Relaxed structures: HfB2 on InAlAs2(001)

The contact is strained to fit the semiconductor's face, in one or more orientations, and the learned potential PET-MAD chose the terminations. DFT then relaxed each cell, with the semiconductor's middle held.

A periodic cell with two interfaces (Al24As56B100Hf60In25), relaxed in r2SCAN:
265
Lattice="4.1556 8.3112 0 -8.3112 8.3112 0 0.3988 -2.8944 41.3286" pbc="T T T"
As -2.078 4.156 0
As 2.078 4.156 0
As -6.233 8.311 0
As -2.078 8.311 0
As 2.078 8.311 0
As -2.078 12.467 0
In -2.078 2.078 1.603
In -6.233 6.233 1.603
In -2.078 6.233 1.603
In 2.078 6.233 1.603
In -6.233 10.389 1.603
In -2.078 10.389 1.603
As 0 2.078 3.206
As -4.156 6.233 3.206
As 0 6.233 3.206
As -4.156 10.389 3.206
As 0 10.389 3.206
As -4.156 14.545 3.206
Al 0 0 4.554
Al -4.156 4.156 4.554
Al 0 4.156 4.554
Al -4.156 8.311 4.554
Al 0 8.311 4.554
Al -4.156 12.467 4.554
As -6.252 8.349 5.846
As -2.059 12.4 5.838
As -2.058 4.16 5.945
As 2.027 4.202 5.916
As -2.045 8.255 5.889
As 2.072 8.31 5.962
In -6.261 6.212 7.307
In -1.926 10.336 7.448
In -6.315 10.41 7.461
In -2.046 2.095 7.572
In -2.036 6.233 7.579
In 1.966 6.235 7.604
As -4.121 10.346 8.816
As -4.259 6.346 8.933
As -4.116 14.272 8.935
As 0.014 1.748 9.226
As 0.07 10.507 9.214
As -0.065 6.42 9.36
Al -4.312 4.38 10.333
Al -4.377 8.415 10.256
Al -3.807 12.247 10.268
Al 0.036 -0.475 10.424
Al -0.387 8.548 10.687
In 0.482 3.34 11.275
As -2.523 8.889 11.671
As -6.277 8.068 11.765
Al -0.268 6.039 11.881
As -1.988 12.562 11.979
As -2.893 5.285 12.104
As 2.7 6.812 12.132
As -5.191 11.587 12.119
As -2.402 1.777 12.562
Hf -5.149 6.344 13.8
Hf -2.208 7.241 13.828
Hf 0.752 7.941 13.846
Hf -2.999 10.523 13.8
Hf -0.445 0.406 13.856
Hf -1.323 3.882 13.873
Hf 1.62 4.696 13.877
Hf -5.891 9.659 13.895
Hf -0.154 11.441 13.857
Hf -3.857 13.772 13.857
B -2.376 1.764 14.788
B 0.549 2.582 14.801
B -0.305 5.934 14.815
B -4.06 8.419 14.828
B -1.132 9.284 14.804
B -3.232 5.116 14.881
B 2.609 6.713 14.924
B -6.956 7.535 14.884
B -4.861 11.746 14.922
B -1.981 12.602 14.914
B -0.912 2.168 15.663
B 1.983 3.016 15.709
B -4.677 4.697 15.727
B -1.763 5.525 15.683
B 1.147 6.333 15.721
B 4.061 7.141 15.74
B -5.501 7.989 15.711
B -2.591 8.855 15.679
B 0.317 9.677 15.667
B -3.419 12.165 15.749
Hf 0.943 0.923 16.634
Hf -2.8 3.44 16.618
Hf 0.11 4.258 16.621
Hf -3.628 6.764 16.627
Hf -0.723 7.599 16.611
Hf 2.19 8.406 16.62
Hf -4.458 10.079 16.635
Hf -1.547 10.922 16.627
Hf 3.02 5.087 16.668
Hf -6.539 5.919 16.654
B -0.931 2.178 17.552
B 1.974 3.005 17.579
B -4.663 4.679 17.589
B -1.755 5.513 17.568
B 1.14 6.337 17.582
B 4.056 7.166 17.595
B -5.499 8 17.578
B -2.586 8.837 17.565
B 0.327 9.67 17.552
B -3.418 12.153 17.597
B -2.381 1.768 18.457
B 0.522 2.595 18.462
B -3.211 5.097 18.468
B -0.306 5.926 18.471
B 2.601 6.751 18.479
B -6.955 7.582 18.479
B -4.043 8.419 18.467
B -1.131 9.253 18.455
B -4.878 11.741 18.478
B -1.964 12.573 18.483
Hf -0.514 0.521 19.389
Hf -1.343 3.843 19.381
Hf 1.559 4.674 19.392
Hf -5.08 6.339 19.395
Hf -2.171 7.174 19.383
Hf 0.733 8.004 19.382
Hf -5.918 9.661 19.392
Hf -3.004 10.494 19.39
Hf -0.092 11.325 19.386
Hf -3.839 13.818 19.405
B -2.382 1.766 20.306
B 0.522 2.596 20.309
B -3.21 5.09 20.307
B -0.305 5.923 20.31
B 2.601 6.756 20.316
B -6.955 7.586 20.315
B -4.043 8.414 20.308
B -1.13 9.248 20.305
B -4.878 11.74 20.313
B -1.964 12.569 20.311
B -0.1 -1.141 21.215
B -0.931 2.183 21.208
B 1.977 3.014 21.207
B -4.666 4.676 21.205
B -1.757 5.509 21.205
B 1.15 6.339 21.212
B -5.502 7.999 21.208
B -2.586 8.832 21.204
B 0.323 9.662 21.207
B -3.42 12.157 21.208
Hf 0.937 0.934 22.133
Hf -2.797 3.428 22.132
Hf 0.109 4.261 22.131
Hf 3.017 5.09 22.136
Hf -6.539 5.923 22.132
Hf -3.629 6.754 22.122
Hf -0.714 7.586 22.13
Hf 2.189 8.418 22.141
Hf -4.462 10.076 22.122
Hf -1.547 10.908 22.127
B 1.975 3.013 23.046
B -4.665 4.677 23.038
B -1.756 5.511 23.045
B -5.502 7.998 23.04
B -2.586 8.83 23.041
B 0.323 9.663 23.049
B -3.42 12.156 23.039
B -0.1 -1.143 23.06
B -0.932 2.181 23.056
B 1.151 6.339 23.058
B 0.52 2.596 23.939
B -3.215 5.092 23.932
B -0.297 5.926 23.944
B -4.049 8.411 23.923
B -1.12 9.253 23.94
B -4.879 11.744 23.931
B -1.962 12.572 23.938
B -2.387 1.765 23.959
B 2.604 6.75 23.967
B -6.958 7.58 23.952
Hf -3.008 10.493 24.846
Hf -0.507 0.521 24.9
Hf -4.251 3.026 24.892
Hf -1.346 3.851 24.885
Hf 1.56 4.669 24.892
Hf -5.077 6.337 24.874
Hf -2.175 7.175 24.857
Hf 0.731 7.996 24.918
Hf -5.915 9.652 24.863
Hf -3.83 13.806 24.89
B -2.388 1.78 25.842
B 0.522 2.597 25.813
B -3.214 5.114 25.788
B -0.31 5.93 25.81
B 2.618 6.733 25.848
B -6.937 7.57 25.824
B -4.046 8.405 25.767
B -1.144 9.257 25.808
B -4.874 11.731 25.783
B -1.959 12.57 25.784
B 1.98 2.995 26.611
B -1.771 5.545 26.619
B -2.605 8.848 26.574
B -0.07 -1.16 26.703
B -0.932 2.184 26.668
B -4.665 4.687 26.668
B 1.151 6.327 26.696
B -5.485 7.996 26.685
B 0.302 9.682 26.719
B -3.408 12.14 26.655
Hf 0.983 0.949 27.625
Hf 3.067 4.982 27.641
Hf -4.449 10.037 27.573
Hf -1.631 10.942 27.628
Hf -2.819 3.573 27.658
Hf 0.078 4.249 27.656
Hf -6.433 5.876 27.669
Hf -3.614 6.788 27.673
Hf -0.81 7.607 27.67
Hf 2.204 8.416 27.658
As 1.119 6.29 28.94
As 0.04 -1.22 29.025
As 0.296 9.763 28.967
As -0.892 2.176 29.127
As 2.246 2.905 29.228
As -2.732 8.92 29.351
As -2.009 5.43 29.553
In -5.446 6.959 30.575
In -1.895 11.928 30.606
In -1.776 3.481 31.397
In -1.767 7.474 31.386
In 2.415 3.888 31.612
In 2.611 6.699 31.55
As 0.718 -0.815 32.588
As -4.053 3.324 32.628
As -3.612 11.629 32.706
As -3.941 7.438 32.79
As 0.43 7.551 32.771
As 0.286 3.347 32.966
Al -3.658 13.749 34.028
Al 0.398 1.157 34.081
Al -3.827 5.351 34.078
Al -3.787 9.567 34.067
Al 0.346 9.636 34.083
Al 0.351 5.478 34.196
As -1.704 1.251 35.412
As 2.526 5.429 35.402
As -5.846 9.578 35.437
As -1.715 9.561 35.437
As -5.837 5.409 35.481
As -1.753 5.423 35.453
In -1.679 3.339 37.03
In 2.477 3.339 37.03
In -5.835 7.495 37.03
In -1.679 7.495 37.03
In 2.477 7.495 37.03
In -1.679 11.65 37.03
As 0.399 -0.817 38.633
As -3.757 3.339 38.633
As 0.399 3.339 38.633
As -3.757 7.495 38.633
As 0.399 7.495 38.633
As -3.757 11.65 38.633
Al 0.399 1.261 39.981
Al -3.757 5.417 39.981
Al 0.399 5.417 39.981
Al -3.757 9.573 39.981
Al 0.399 9.573 39.981
Al -3.757 13.728 39.981

A periodic cell with two interfaces (Al24As46B96Hf60In22), relaxed in r2SCAN:
248
Lattice="4.1556 8.3112 0 -8.3112 8.3112 0 -0.3465 -0.7207 38.4191" pbc="T T T"
As -2.078 4.156 0
As 2.078 4.156 0
As -6.233 8.311 0
As -2.078 8.311 0
As 2.078 8.311 0
As -2.078 12.467 0
In -2.078 2.078 1.603
In -6.233 6.233 1.603
In -2.078 6.233 1.603
In 2.078 6.233 1.603
In -6.233 10.389 1.603
In -2.078 10.389 1.603
As 0 2.078 3.206
As -4.156 6.233 3.206
As 0 6.233 3.206
As -4.156 10.389 3.206
As 0 10.389 3.206
As -4.156 14.545 3.206
Al 0 0 4.554
Al -4.156 4.156 4.554
Al 0 4.156 4.554
Al -4.156 8.311 4.554
Al 0 8.311 4.554
Al -4.156 12.467 4.554
As -2.071 4.029 5.827
As -2.085 8.428 5.827
As 2.11 8.181 5.906
As -2.11 12.591 5.905
As -6.249 8.293 5.957
As -6.218 12.479 5.957
In -2.076 6.228 7.162
In -2.172 10.512 7.45
In -1.982 1.947 7.455
In -6.236 10.385 7.566
In 2.274 6.188 7.696
In -6.427 6.27 7.697
As -4.057 6.217 8.809
As -0.096 6.229 8.809
As -0.002 10.38 8.892
As -0.01 1.939 9.197
As -4.144 10.506 9.192
As -4.155 14.535 9.647
Al -3.825 4.167 10.102
Al -0.094 4.19 10.135
Al -4.052 8.257 10.134
Al -0.33 8.28 10.099
Al -0.124 0.22 11.142
Al -4.026 12.217 11.13
As -1.955 4.324 11.671
As 1.7 4.463 11.707
As -5.842 7.985 11.706
As -2.194 8.109 11.673
As 1.387 8.113 11.694
As -1.391 12.652 11.694
Hf -0.288 3.427 13.658
Hf -3.497 3.46 13.669
Hf -5.225 6.206 13.714
Hf -2.075 6.212 13.698
Hf 1.076 6.219 13.713
Hf -3.861 8.989 13.661
Hf -0.651 8.96 13.672
Hf -5.485 11.722 13.748
Hf -2.484 11.726 13.749
Hf -4.154 14.522 13.684
Hf -6.976 9.005 13.754
Hf 2.493 9.002 13.754
B -0.219 1.615 15.427
B -1.843 2.541 15.373
B -1.953 4.352 15.365
B 1.169 4.359 15.395
B -3.582 5.278 15.367
B -0.46 5.283 15.364
B -6.81 7.134 15.398
B -3.689 7.135 15.366
B -0.566 7.141 15.369
B 2.553 7.136 15.401
B -8.422 8.053 15.427
B -5.318 8.059 15.397
B -2.196 8.068 15.366
B 0.934 8.071 15.391
B -5.421 9.89 15.41
B -2.305 9.877 15.373
B 0.818 9.912 15.378
B -7.039 10.84 15.41
B -3.929 10.804 15.424
B -0.811 10.819 15.377
B -4.038 12.675 15.424
B -0.928 12.659 15.388
B -5.65 13.595 15.396
B -2.547 13.593 15.399
Hf -3.458 3.438 17.114
Hf -0.343 3.444 17.128
Hf -5.191 6.207 17.124
Hf -2.074 6.209 17.11
Hf 1.042 6.21 17.125
Hf -6.924 8.982 17.146
Hf -3.805 8.974 17.127
Hf -0.69 8.979 17.115
Hf 2.425 8.987 17.137
Hf -5.536 11.746 17.146
Hf -2.418 11.742 17.136
Hf -4.152 14.52 17.139
B -0.225 1.594 18.871
B -1.848 2.518 18.867
B -1.956 4.362 18.858
B 1.16 4.363 18.866
B -3.576 5.284 18.86
B -0.463 5.287 18.863
B -6.801 7.13 18.869
B -3.685 7.13 18.863
B -0.572 7.133 18.862
B 2.546 7.133 18.868
B -8.428 8.057 18.87
B -5.308 8.054 18.865
B -2.192 8.055 18.858
B 0.921 8.058 18.862
B -5.416 9.9 18.873
B -2.3 9.9 18.865
B 0.814 9.904 18.864
B -7.043 10.829 18.873
B -3.923 10.823 18.871
B -0.806 10.825 18.864
B -4.031 12.671 18.869
B -0.914 12.671 18.861
B -5.658 13.598 18.869
B -2.538 13.595 18.866
Hf -3.459 3.439 20.603
Hf -0.343 3.44 20.608
Hf -5.19 6.207 20.605
Hf -2.074 6.207 20.601
Hf 1.042 6.208 20.604
Hf -6.923 8.98 20.607
Hf -3.805 8.977 20.607
Hf -0.688 8.979 20.604
Hf 2.427 8.981 20.606
Hf -5.536 11.748 20.607
Hf -2.419 11.748 20.602
Hf -4.152 14.519 20.608
B -0.223 1.594 22.349
B -1.845 2.517 22.349
B -1.954 4.36 22.348
B 1.16 4.36 22.348
B -3.578 5.285 22.343
B -0.463 5.284 22.348
B -6.803 7.133 22.343
B -3.685 7.13 22.343
B -0.57 7.129 22.342
B 2.546 7.132 22.342
B -8.427 8.058 22.344
B -5.31 8.056 22.343
B -2.193 8.053 22.342
B 0.924 8.055 22.342
B -5.418 9.903 22.346
B -2.3 9.901 22.34
B 0.817 9.903 22.345
B -3.925 10.827 22.345
B -0.805 10.827 22.345
B -4.034 12.671 22.346
B -0.914 12.67 22.345
B -5.658 13.596 22.346
B -2.539 13.597 22.34
B -7.042 10.828 22.351
Hf -3.456 3.441 24.089
Hf -0.342 3.438 24.102
Hf -5.19 6.207 24.076
Hf -2.076 6.203 24.084
Hf 1.038 6.202 24.083
Hf -6.92 8.984 24.086
Hf -3.805 8.979 24.075
Hf -0.687 8.976 24.074
Hf 2.432 8.985 24.082
Hf -5.54 11.746 24.089
Hf -2.419 11.749 24.077
Hf -4.153 14.521 24.076
B -0.215 1.595 25.843
B -5.068 4.362 25.823
B -3.577 5.286 25.838
B -0.47 5.28 25.843
B -6.805 7.147 25.8
B -3.686 7.126 25.812
B -0.577 7.12 25.819
B 2.549 7.134 25.801
B -2.191 8.039 25.801
B -8.42 8.067 25.821
B -5.309 8.061 25.813
B 0.921 8.052 25.801
B -5.419 9.901 25.839
B -2.297 9.893 25.803
B 0.819 9.906 25.819
B -3.928 10.825 25.822
B -0.799 10.825 25.816
B -4.042 12.673 25.819
B -5.659 13.592 25.82
B -2.543 13.604 25.804
B -1.846 2.525 25.851
B -1.962 4.357 25.864
B 1.16 4.35 25.853
B -7.034 10.83 25.863
Hf -0.688 8.961 27.448
Hf -4.152 14.537 27.447
Hf -5.217 6.236 27.479
Hf 1.042 6.217 27.469
Hf -3.778 8.952 27.481
Hf 2.427 8.971 27.47
Hf -2.419 11.747 27.457
Hf -0.343 3.437 27.587
Hf -3.507 3.454 27.574
Hf -2.095 6.217 27.56
Hf -6.9 8.971 27.56
Hf -5.489 11.729 27.575
As -0.321 1.427 29.697
As -0.363 5.444 29.696
As -3.828 5.537 29.696
As -5.17 9.652 29.695
In 2.542 5.496 29.833
In 0.931 9.695 29.833
In -2.138 9.832 29.847
In -2.7 13.664 29.844
Al -4.284 3.512 31.046
Al -4.496 7.595 30.993
Al -0.419 7.582 31.012
Al -4.716 11.677 31.046
Al -4.42 15.914 31.017
Al -0.343 3.436 31.159
As -2.423 11.746 32.271
As 1.734 7.592 32.441
As -6.535 7.568 32.456
As -2.458 7.613 32.456
As 1.678 3.41 32.57
As -2.366 3.46 32.57
In -2.424 5.513 34.121
In 1.731 5.513 34.121
In -6.58 9.668 34.121
In -2.424 9.668 34.121
In 1.731 9.668 34.121
In -2.424 13.824 34.121
As -0.347 1.357 35.724
As -4.502 5.513 35.724
As -0.347 5.513 35.724
As -4.502 9.668 35.724
As -0.347 9.668 35.724
As -4.502 13.824 35.724
Al -0.347 3.435 37.071
Al -4.502 7.591 37.071
Al -0.347 7.591 37.071
Al 3.809 7.591 37.071
Al -4.502 11.746 37.071
Al -0.347 11.746 37.071

A periodic cell with two interfaces (Al20As46B70Hf37In20), relaxed in r2SCAN:
193
Lattice="4.1556 8.3112 0 -8.3112 4.1556 0 2.3502 0.8594 38.3525" pbc="T T T"
As -6.233 4.156 0
As -2.078 4.156 0
As 2.078 4.156 0
As -2.078 8.311 0
As 2.078 8.311 0
In -2.078 2.078 1.603
In -6.233 6.233 1.603
In -2.078 6.233 1.603
In 2.078 6.233 1.603
In -2.078 10.389 1.603
As 0 2.078 3.206
As -4.156 6.233 3.206
As 0 6.233 3.206
As -4.156 10.389 3.206
As 0 10.389 3.206
Al -4.156 4.156 4.554
Al 0 4.156 4.554
Al -4.156 8.311 4.554
Al 0 8.311 4.554
Al 4.156 8.311 4.554
As -2.067 4.13 5.936
As -6.231 4.206 5.854
As 2.066 4.174 5.914
As -2.071 8.198 5.861
As 2.061 8.315 5.936
In -2.046 10.349 7.278
In -6.376 6.248 7.515
In -1.994 2.065 7.597
In -2.047 6.189 7.583
In 2.013 6.233 7.569
As -4.046 10.419 8.918
As -0.117 10.444 9.01
As -4.209 6.238 9.053
As 0.01 2.318 9.246
As -0.017 6.427 9.325
Al -4.047 8.375 10.235
Al 4.276 8.389 10.165
Al -4.388 4.173 10.374
Al 0.112 8.577 10.606
Al 0.121 5.249 11.523
As 2.417 8.27 11.714
As -6.325 4.522 11.795
As 2.481 4.756 11.762
As -2.27 8.055 11.835
As -2.852 3.15 11.895
B -2.975 6.916 13.545
B 2.52 4.122 13.639
B -0.228 5.559 13.597
B 3.177 9.018 13.555
B 0.452 10.407 13.57
B -2.352 11.747 13.559
Hf 1.399 1.92 13.894
Hf -1.331 3.332 13.94
Hf -4.151 4.657 13.861
Hf 2.085 6.727 13.879
Hf -0.651 8.142 13.92
Hf -3.449 9.511 13.893
B -1.857 5.776 14.229
B -4.599 7.127 14.18
B 4.352 7.82 14.218
B -1.172 10.622 14.184
B 0.907 4.365 14.3
B 1.572 9.261 14.293
B -5.133 6.117 15.649
B -1.682 9.59 15.643
B 0.395 3.348 15.707
B -2.386 4.734 15.654
B 3.851 6.815 15.673
B 1.078 8.2 15.681
Hf 2.696 4.462 16.025
Hf -0.092 5.841 16.028
Hf -2.843 7.254 16.013
Hf 3.366 9.311 15.997
Hf 0.609 10.721 16.022
Hf -2.173 12.098 16.001
B -3.334 9.749 16.348
B 1.518 2.127 16.353
B -1.257 3.518 16.377
B -4.028 4.899 16.351
B 2.207 6.982 16.368
B -0.562 8.369 16.368
B 0.999 1.096 17.8
B -1.775 2.484 17.808
B -4.543 3.87 17.805
B 1.694 5.947 17.802
B -1.082 7.333 17.808
B -3.845 8.718 17.811
Hf 0.527 3.617 18.171
Hf -2.249 5.003 18.158
Hf -5.011 6.378 18.158
Hf 3.989 7.079 18.16
Hf 1.217 8.465 18.162
Hf -1.559 9.845 18.156
B 2.822 4.742 18.514
B 0.048 6.122 18.514
B -2.724 7.508 18.51
B 3.512 9.587 18.506
B 0.738 10.971 18.515
B -2.031 12.359 18.508
B 2.304 3.706 19.945
B -0.467 5.092 19.944
B -3.239 6.48 19.942
B 2.996 8.555 19.943
B 0.226 9.944 19.942
B -2.543 11.328 19.945
Hf 1.133 1.367 20.288
Hf -1.64 2.747 20.294
Hf -4.408 4.14 20.29
Hf 1.829 6.22 20.297
Hf -0.941 7.605 20.292
Hf -3.716 8.99 20.299
B 0.659 3.883 20.65
B -2.113 5.263 20.641
B -4.88 6.654 20.649
B 1.35 8.732 20.645
B -1.417 10.118 20.65
B 4.124 7.35 20.652
B 0.145 2.856 22.081
B -2.623 4.242 22.093
B -5.399 5.623 22.082
B 3.607 6.318 22.086
B 0.834 7.705 22.093
B -1.934 9.081 22.083
Hf -0.337 5.349 22.417
Hf -3.109 6.734 22.428
Hf 3.125 8.805 22.438
Hf -2.405 11.599 22.449
Hf 2.438 3.985 22.451
Hf 0.354 10.196 22.451
B 1.273 1.644 22.764
B -1.496 3.022 22.791
B -4.273 4.412 22.787
B 1.964 6.494 22.787
B -0.81 7.87 22.791
B -3.58 9.264 22.778
B 1.39 5.532 24.186
B -1.323 6.849 24.243
B -4.001 8.22 24.229
B 4.873 8.989 24.18
B 2.145 10.295 24.233
B -0.537 11.68 24.195
Hf -5.28 5.849 24.529
Hf 3.718 6.566 24.527
Hf -1.823 9.262 24.533
Hf 0.251 3.082 24.551
Hf -2.489 4.509 24.566
Hf 0.954 7.942 24.602
B -0.187 5.684 24.838
B -2.918 7.048 24.851
B 3.315 9.169 24.881
B 0.568 10.56 24.91
As 2.581 4.305 25.416
As -2.245 11.89 25.409
As -0.648 4.726 26.65
As -3.726 5.956 26.625
As 2.894 8.021 26.639
As -0.267 9.531 26.712
Hf 2.304 10.562 26.727
In 0.984 2.323 27.641
In 0.273 7.025 27.974
In -4.074 3.581 28.265
In 4.388 6.425 28.309
In -3.743 7.804 28.459
As -1.675 2.903 29.513
As 2.373 2.956 29.785
As 2.262 7.046 29.777
As -1.646 7.143 29.829
As -1.9 11.348 29.84
Al -1.793 4.955 30.995
Al 2.332 9.211 31.005
Al 2.248 5.017 31.149
Al -5.994 5.084 31.186
Al -1.728 9.206 31.167
As -3.855 5.007 32.424
As -3.897 9.173 32.426
As 0.198 4.998 32.475
As 0.334 9.193 32.473
As 4.371 9.186 32.453
In 0.272 2.937 34.054
In -3.883 7.093 34.054
In 0.272 7.093 34.054
In 4.428 7.093 34.054
In 0.272 11.249 34.054
As -1.805 2.937 35.657
As 2.35 2.937 35.657
As -1.805 7.093 35.657
As 2.35 7.093 35.657
As -1.805 11.249 35.657
Al -5.961 5.015 37.005
Al -1.805 5.015 37.005
Al 2.35 5.015 37.005
Al -1.805 9.171 37.005
Al 2.35 9.171 37.005

A periodic cell with two interfaces (Al20As46B80Hf48In20), relaxed in r2SCAN:
214
Lattice="4.1556 8.3112 0 -8.3112 4.1556 0 5.0925 0.2581 41.0386" pbc="T T T"
As -6.233 4.156 0
As -2.078 4.156 0
As 2.078 4.156 0
As -2.078 8.311 0
As 2.078 8.311 0
In -2.078 2.078 1.603
In -6.233 6.233 1.603
In -2.078 6.233 1.603
In 2.078 6.233 1.603
In -2.078 10.389 1.603
As 0 2.078 3.206
As -4.156 6.233 3.206
As 0 6.233 3.206
As -4.156 10.389 3.206
As 0 10.389 3.206
Al -4.156 4.156 4.554
Al 0 4.156 4.554
Al -4.156 8.311 4.554
Al 0 8.311 4.554
Al 4.156 8.311 4.554
As -2.061 4.101 5.918
As -6.224 4.153 5.89
As 2.074 4.194 5.944
As -2.065 8.3 5.884
As 2.064 8.321 5.877
In -6.176 6.225 7.495
In -2.02 6.211 7.461
In 1.995 6.318 7.547
In -2.057 10.375 7.48
In -2.033 2.013 7.554
As 4.14 6.336 9.032
As 0.084 1.999 9.139
As -4.06 6.227 9.053
As 0.022 10.321 9.119
As -0.065 6.202 9.254
Al -4.324 8.365 10.281
Al -3.936 4.135 10.396
Al -0.549 8.334 10.502
Al 4.75 8.281 10.492
Al -0.004 4.014 10.563
As -2.52 9.019 11.695
As -2.068 3.405 11.845
As 2.118 4.041 11.79
As -5.747 4.536 12
As 3.38 7.928 12.595
As 0.189 6.875 12.654
Hf 0.359 1.732 13.932
Hf -3.858 3.813 13.927
Hf 2.349 5.799 13.905
Hf -4.974 6.868 13.872
Hf 1.36 9.065 13.928
Hf -2.746 11.031 13.867
Hf -0.828 4.777 13.958
Hf -1.844 7.954 13.981
B -1.765 2.737 14.931
B 1.288 3.768 14.907
B -5.955 4.845 14.943
B -2.848 5.862 14.856
B 0.29 6.922 14.862
B 3.433 7.949 14.873
B -3.911 8.966 14.871
B -0.73 10.036 14.851
B 1.854 7.432 15.721
B -0.233 3.252 15.796
B 2.867 4.288 15.759
B -4.404 5.349 15.778
B -1.286 6.376 15.77
B 4.982 8.463 15.751
B -2.325 9.508 15.762
B 0.818 10.553 15.778
Hf 3.926 6.379 16.65
Hf 1.84 2.226 16.7
Hf -2.319 4.305 16.684
Hf 0.803 5.338 16.668
Hf -3.365 7.422 16.675
Hf -0.23 8.476 16.663
Hf 2.894 9.501 16.676
Hf -1.269 11.58 16.675
B -0.236 3.265 17.625
B 2.879 4.308 17.61
B -4.386 5.345 17.618
B -1.27 6.388 17.599
B 1.846 7.421 17.59
B 4.955 8.454 17.61
B -2.313 9.504 17.6
B 0.808 10.536 17.614
B 2.366 0.669 18.53
B -1.788 2.744 18.533
B 1.326 3.786 18.533
B 4.438 4.828 18.523
B -2.832 5.866 18.526
B 0.288 6.904 18.515
B 3.407 7.94 18.518
B -0.751 10.023 18.527
Hf 0.288 1.702 19.439
Hf 3.407 2.745 19.436
Hf -3.867 3.789 19.435
Hf -0.751 4.831 19.429
Hf 2.361 5.869 19.425
Hf 5.479 6.902 19.431
Hf -1.788 7.944 19.425
Hf 1.328 8.977 19.428
B 2.367 0.666 20.347
B -1.787 2.744 20.348
B 1.328 3.787 20.347
B 4.444 4.828 20.346
B -2.828 5.867 20.341
B 0.288 6.905 20.339
B 3.405 7.939 20.344
B -0.752 10.019 20.346
B -0.232 3.267 21.264
B 2.886 4.307 21.262
B -4.388 5.343 21.269
B -1.269 6.386 21.262
B 1.85 7.425 21.265
B 4.964 8.46 21.27
B -2.309 9.502 21.264
B 0.809 10.54 21.268
Hf 1.849 2.222 22.182
Hf -2.306 4.306 22.185
Hf 0.807 5.349 22.178
Hf 3.925 6.39 22.184
Hf -3.343 7.422 22.182
Hf -0.23 8.461 22.187
Hf 2.889 9.497 22.19
Hf -1.271 11.578 22.188
B -0.226 3.269 23.077
B 2.887 4.306 23.076
B -4.383 5.341 23.085
B -1.269 6.382 23.078
B 1.848 7.422 23.087
B 4.965 8.458 23.099
B -2.312 9.503 23.086
B 0.808 10.544 23.087
B 2.37 0.664 24.014
B -1.785 2.749 24.005
B 1.322 3.784 23.985
B 4.45 4.835 23.995
B -2.82 5.863 23.995
B 0.287 6.9 23.995
B 3.409 7.941 24.018
B -0.761 10.026 24.013
Hf 0.293 1.713 24.945
Hf 3.41 2.743 24.916
Hf -3.856 3.786 24.939
Hf -0.745 4.821 24.93
Hf 2.366 5.867 24.924
Hf -1.793 7.938 24.929
Hf 1.323 8.985 24.936
Hf 5.475 6.903 24.965
B -1.778 2.758 25.835
B 1.338 3.787 25.814
B 4.426 4.823 25.845
B -2.819 5.86 25.837
B 0.285 6.886 25.832
B -0.755 10.03 25.847
B 2.389 0.67 25.875
B 3.397 7.935 25.888
B 2.875 4.304 26.627
B -0.202 3.274 26.737
B -4.357 5.354 26.697
B -1.277 6.382 26.736
B 1.837 7.414 26.729
B -2.326 9.499 26.743
B 4.966 8.462 26.771
B 0.803 10.542 26.757
Hf 4.919 3.26 27.641
Hf -0.255 8.43 27.591
Hf 1.883 2.27 27.66
Hf -2.207 4.314 27.709
Hf 0.795 5.311 27.664
Hf 2.857 9.56 27.661
Hf -1.229 11.57 27.723
Hf 3.88 6.345 27.754
As 6.076 5.222 29.014
As 1.702 7.548 29.028
As 4.94 8.544 28.989
As -4.246 5.238 29.069
As 2.747 4.273 29.336
In 2.807 10.889 30.438
In -1.06 5.798 30.455
In 7.188 7.128 30.897
In 2.991 6.241 31.182
In 3.023 2.39 31.296
As 0.665 2.325 32.375
As -2.947 6.494 32.412
As 0.727 6.457 32.447
As 0.977 10.665 32.411
As 5.175 6.512 32.541
Al 0.893 8.581 33.744
Al -3.198 4.416 33.782
Al 0.889 4.381 33.791
Al 5.157 4.386 33.808
Al 5.016 8.614 33.821
As 3.018 4.398 35.101
As 2.949 8.563 35.145
As 7.154 8.59 35.114
As -1.154 4.407 35.174
As -1.119 8.578 35.169
In 3.015 2.336 36.74
In -1.141 6.492 36.74
In 3.015 6.492 36.74
In 7.17 6.492 36.74
In 3.015 10.647 36.74
As 0.937 2.336 38.343
As 5.093 2.336 38.343
As 0.937 6.492 38.343
As 5.093 6.492 38.343
As 0.937 10.647 38.343
Al -3.219 4.414 39.691
Al 0.937 4.414 39.691
Al 5.093 4.414 39.691
Al 0.937 8.569 39.691
Al 5.093 8.569 39.691
